Relaxed structures: Pnma LaAsTe(101) on P4/nmm NaMgAs(001)

1 cell of LaAsTe(101) on 3 of NaMgAs(001), with [010] along [100]; the film is strained by +4.3% and +0.5% in the plane and −1.4% along its normal. The learned potential PET-MAD placed the film on the substrate, for up to three pairs of terminations. DFT then relaxed up to 6 Å on each side of the interface, with the rest of the substrate held and the rest of the film rigid, and the same atoms of each slab alone.

The interface (34 As, 16 La, 18 Mg, 18 Na and 16 Te atoms), relaxed in r2SCAN+rVV10:
102
Lattice="4.3654 0 0 0 13.0961 0 0 0 60.48" pbc="T T F"
Na 4.359 2.186 7.672
Na 4.359 6.552 7.672
Na 4.359 10.917 7.672
As 2.172 0.003 8.592
As 2.172 4.369 8.592
As 2.172 8.734 8.592
Mg 4.353 -0.001 10.15
Mg 2.173 2.184 10.152
Mg 4.353 4.365 10.15
Mg 2.173 6.549 10.152
Mg 4.353 8.73 10.15
Mg 2.173 10.915 10.152
As 4.358 2.185 11.68
As 4.358 6.55 11.68
As 4.358 10.916 11.68
Na 2.183 0 12.694
Na 2.183 4.365 12.694
Na 2.183 8.731 12.694
Na 0 2.183 14.603
Na 0 6.548 14.603
Na 0 10.913 14.603
As 2.183 0 15.648
As 2.183 4.365 15.648
As 2.183 8.731 15.648
Mg 0 0 17.191
Mg 2.183 2.183 17.191
Mg 0 4.365 17.191
Mg 2.183 6.548 17.191
Mg 0 8.731 17.191
Mg 2.183 10.913 17.191
As 0 2.183 18.733
As 0 6.548 18.733
As 0 10.913 18.733
Na 2.183 0 19.778
Na 2.183 4.365 19.778
Na 2.183 8.731 19.778
Na 0 2.183 21.687
Na 0 6.548 21.687
Na 0 10.913 21.687
As 2.185 4.262 22.643
As 2.185 8.816 22.678
As 2.185 0.025 22.885
Mg 2.185 6.476 24.039
Mg 0.003 8.733 24.127
Mg 0.003 4.33 24.197
Mg 2.185 10.973 24.346
Mg 2.186 2.219 24.412
Mg 0.003 0.057 24.535
As 0.003 6.545 25.572
As 0.003 2.337 25.939
As 0.002 10.785 25.903
Na 2.186 8.528 26.259
Na 2.189 4.911 27.003
Na 2.189 1.395 27.815
La 0.009 10.315 28.918
Te 2.192 7.87 29.031
Te 0.011 0.288 29.911
As 2.192 3.893 30.661
La 0.01 6.478 30.9
As 2.192 11.104 31.177
As 0.011 9.661 31.867
La 2.194 1.165 32.179
As 0.011 3.714 32.234
Te 2.193 7.151 33.163
La 2.196 10.323 34.186
Te 0.011 12.803 34.22
Te 2.195 3.163 34.975
La 0.009 5.643 35.01
Te 0.013 8.829 36.114
La 0.014 1.624 36.924
As 2.204 12.199 36.912
As 2.196 6.263 37.391
As 0.014 4.893 37.994
La 2.194 9.523 38.462
As 0.015 12.043 38.471
Te 2.195 2.322 39.271
La 2.196 5.509 40.377
Te 0.011 7.99 40.411
La 0.009 0.83 41.201
Te 2.195 11.446 41.166
Te 0.013 4.015 42.305
As 2.204 7.385 43.103
La 0.014 9.906 43.115
As 2.196 1.449 43.582
As 0.014 0.08 44.185
La 2.194 4.709 44.653
As 0.015 7.229 44.662
Te 2.195 10.605 45.462
La 2.196 0.696 46.568
Te 0.011 3.176 46.602
Te 2.195 6.632 47.357
La 0.009 9.112 47.393
Te 0.013 12.3 48.517
As 2.199 2.555 49.372
La 0.022 5.129 49.416
As 2.189 9.852 49.65
As 4.345 8.359 50.347
La 2.189 13.004 50.842
As 0.002 2.427 50.862
Te 2.207 6.081 51.643
La 2.171 9.162 52.409
Te 4.357 11.502 52.884

The strained slab of Pnma LaAsTe(101) alone (16 As, 16 La and 16 Te atoms), relaxed in r2SCAN+rVV10:
48
Lattice="4.3654 0 0 0 13.0961 0 0 0 38.4" pbc="T T F"
Te 2.072 7.854 7.127
La 4.181 10.172 7.542
Te 0.125 0.159 8.361
As 2.222 3.893 9.139
La 0.002 6.464 9.247
As 1.881 11.174 9.57
As 0.018 9.623 10.339
La 2.236 1.185 10.628
As 0.034 3.737 10.705
Te 2.219 7.109 11.545
La 2.205 10.298 12.6
Te 0.02 12.779 12.634
Te 2.204 3.139 13.389
La 0.019 5.619 13.424
Te 0.022 8.804 14.528
La 0.024 1.599 15.338
As 2.213 12.174 15.325
As 2.205 6.238 15.805
As 0.024 4.869 16.408
La 2.203 9.498 16.876
As 0.024 12.018 16.884
Te 2.204 2.298 17.685
La 2.205 5.484 18.791
Te 0.02 7.965 18.825
La 0.019 0.805 19.615
Te 2.204 11.421 19.58
Te 0.022 3.99 20.719
As 2.213 7.36 21.517
La 0.024 9.881 21.529
As 2.205 1.424 21.996
As 0.024 0.055 22.599
La 2.203 4.685 23.067
As 0.024 7.204 23.076
Te 2.204 10.58 23.876
La 2.205 0.671 24.982
Te 0.02 3.151 25.016
Te 2.204 6.607 25.771
La 0.019 9.088 25.806
Te 0.022 12.275 26.931
As 2.209 2.53 27.786
La 0.032 5.105 27.829
As 2.198 9.827 28.063
As 4.354 8.334 28.76
As 0.011 2.402 29.276
La 2.198 12.979 29.255
Te 2.217 6.056 30.057
La 2.18 9.138 30.823
Te 0.001 11.477 31.297
